Relaxed structures from a DFT study of anatase TiO2 with 1 Sn for Ti in 8 formula units; (001) film at +2% biaxial strain

They can include metastable forms, forms that only their symmetry keeps from distorting, and reference structures, such as a clean host or a free molecule. Many lattices were held, and may come from another functional. Learned potentials proposed many of the starting structures, and made any amorphous part.

A crystal, started in the anatase structure (SnTi7O16), relaxed in PBEsol while clamped as a (001) film:
{"group": "P2", "cell": {"a": 5.463, "b": 5.463, "c": 9.491, "beta": 90.14}, "sites": [["O", "2e", 0.0001, 0.9982, 0.783], ["O", "2e", 0.0018, 0.4989, 0.2945], ["O", "2e", 0.2503, 0.7473, 0.5377], ["O", "2e", 0.2507, 0.2481, 0.4626], ["O", "2e", 0.258, 0.741, 0.9513], ["O", "2e", 0.2586, 0.2576, 0.0495], ["O", "2e", 0.4983, 0.4998, 0.7864], ["O", "2e", 0.4989, 0.9997, 0.7056], ["Sn", "1a", 0, 0.9999, 0], ["Ti", "1b", 0, 0.4905, 0.5], ["Ti", "1c", 0.5, 0.5013, 0], ["Ti", "1d", 0.5, 0.9928, 0.5], ["Ti", "2e", 0.2463, 0.7503, 0.7423], ["Ti", "2e", 0.2616, 0.2583, 0.2566]]}

A crystal, started in the anatase structure (SnTi7O16), relaxed in r2SCAN+rVV10 while clamped as a (001) film:
{"group": "P2", "cell": {"a": 5.47, "b": 5.47, "c": 9.449, "beta": 90.12}, "sites": [["O", "2e", 0.0003, 0.9986, 0.2172], ["O", "2e", 0.0015, 0.4991, 0.2935], ["O", "2e", 0.2504, 0.7475, 0.5375], ["O", "2e", 0.2507, 0.2485, 0.4627], ["O", "2e", 0.2573, 0.7421, 0.9529], ["O", "2e", 0.2578, 0.2572, 0.0477], ["O", "2e", 0.4986, 0.4997, 0.7862], ["O", "2e", 0.499, 0.9996, 0.7065], ["Sn", "1a", 0, 0.0003, 0], ["Ti", "1b", 0, 0.4924, 0.5], ["Ti", "1c", 0.5, 0.5013, 0], ["Ti", "1d", 0.5, 0.9939, 0.5], ["Ti", "2e", 0.2477, 0.749, 0.7433], ["Ti", "2e", 0.2595, 0.2563, 0.256]]}

A crystal, started in the anatase structure (SnTi7O16), relaxed in LDA while clamped as a (001) film:
{"group": "P-42m", "cell": {"a": 5.421, "c": 9.403}, "sites": [["O", "2g", 0, 0, 0.2177], ["O", "2h", 0.5, 0.5, 0.2138], ["O", "4m", 0, 0.5, 0.2939], ["O", "4n", 0.2505, 0.2505, 0.4631], ["O", "4n", 0.2581, 0.2581, 0.0485], ["Sn", "1a", 0, 0, 0], ["Ti", "1d", 0.5, 0.5, 0], ["Ti", "2f", 0, 0.5, 0.5], ["Ti", "4n", 0.2538, 0.2538, 0.2571]]}
